Relaxed surfaces of RbGa3O5 (R-3c)

Miller indices refer to the conventional cell with roughly a = 5.1 Å, c = 55.5 Å. A slab's termination, or an adsorbate's site, needn't be the most stable one. Unless it was free, the lattice is the bulk crystal's, which may come from another functional.

A (0001) slab (24 Ga, 40 O and 8 Rb atoms), relaxed in r2SCAN:
72
Lattice="5.1149 0 0 0 8.8593 0 0 0 34.2168" pbc="T T F"
Rb 2.553 1.122 7.841
O 5.101 8.698 7.889
Rb 5.082 5.959 8.07
Ga 5.095 8.806 9.665
O 1.75 0.051 10.319
O 4.137 1.445 10.295
O 1.747 2.864 10.315
O 4.347 4.452 10.365
O 1.649 5.906 10.355
O 4.282 7.249 10.371
Ga 0.003 2.845 11.004
Ga 2.581 4.405 10.985
Ga 2.553 7.413 11.085
Ga 2.536 1.418 11.484
Ga 0.025 5.921 11.543
O 0.763 1.583 12.508
O 3.458 3.018 12.464
O 0.941 4.36 12.519
O 3.338 5.859 12.501
O 3.33 8.731 12.527
O 0.962 7.373 12.562
Ga 5.093 8.857 13.453
Ga 0.027 2.944 13.742
Ga 2.57 4.43 13.717
Ga 2.524 7.398 13.791
O 4.336 1.453 14.698
O 4.224 7.458 14.722
O 1.679 3.047 14.788
O 4.233 4.343 14.758
O 1.815 5.888 14.812
O 1.602 8.805 14.752
Ga 2.557 1.463 15.201
Ga 0.001 5.917 15.21
Rb 5.105 0.007 17.029
O 2.557 1.477 17.108
Rb 2.566 4.422 17.094
O 0 5.906 17.108
Rb 2.548 7.391 17.123
Rb 0.01 2.946 17.188
Ga 2.558 1.49 19.016
Ga 5.114 5.895 19.007
O 3.3 5.925 19.405
O 3.436 8.766 19.429
O 0.779 1.5 19.519
O 3.512 3.008 19.465
O 0.891 4.354 19.495
O 0.882 7.469 19.459
Ga 2.591 4.415 20.425
Ga 5.088 0.009 20.475
Ga 2.545 7.382 20.5
Ga 0.022 2.956 20.764
O 4.352 1.37 21.709
O 1.784 3.082 21.69
O 4.153 4.439 21.655
O 1.777 5.953 21.716
O 4.174 7.452 21.698
O 1.657 8.795 21.753
Ga 2.579 1.535 22.733
Ga 5.09 5.891 22.674
Ga 2.562 4.399 23.131
Ga 5.112 0.108 23.213
Ga 2.534 7.408 23.232
O 0.833 4.564 23.846
O 3.368 0.09 23.901
O 0.978 1.508 23.922
O 3.365 2.902 23.898
O 3.466 5.906 23.861
O 0.768 7.36 23.852
Ga 0.02 3.006 24.552
Rb 0.033 5.853 26.147
O 0.014 3.115 26.328
Rb 2.561 1.831 26.376

A (0001) slab (12 Ga, 20 O and 4 Rb atoms), relaxed in r2SCAN with the first 16 atoms held:
36
Lattice="5.1149 0 0 -2.5574 4.4296 0 0 0 32.3984" pbc="T T F"
O 0.76 1.434 12.848
O -1.695 3.054 12.848
O 0.935 4.371 12.848
Ga 2.557 1.477 13.301
Rb 0 0 15.119
O 2.557 1.477 15.205
Rb 0 2.953 15.29
Ga 2.557 1.477 17.108
O -0.76 1.519 17.561
O 1.622 3.012 17.561
O -0.862 4.329 17.561
Ga 0 0 18.467
Ga 0 2.953 18.82
O 3.52 0 19.784
O 0.798 1.382 19.784
O -1.76 3.048 19.784
O 3.325 0.067 8.442
O 0.953 1.516 8.442
O 3.394 2.846 8.442
Ga 0 0 8.553
Ga 0 2.953 9.196
Ga 2.557 1.477 9.626
O -0.779 1.541 10.616
O 1.612 2.984 10.616
O -0.833 4.334 10.616
Ga 0 0 11.658
Ga 0 2.953 11.886
Ga 2.557 1.477 20.743
Ga 0 0 21.099
O 1.687 0.108 22.015
O 4.178 1.407 22.015
O 1.808 2.915 22.015
Ga 0 2.953 22.508
Rb 2.557 1.477 24.186
O 0 2.953 24.364
Rb 0 0 24.502
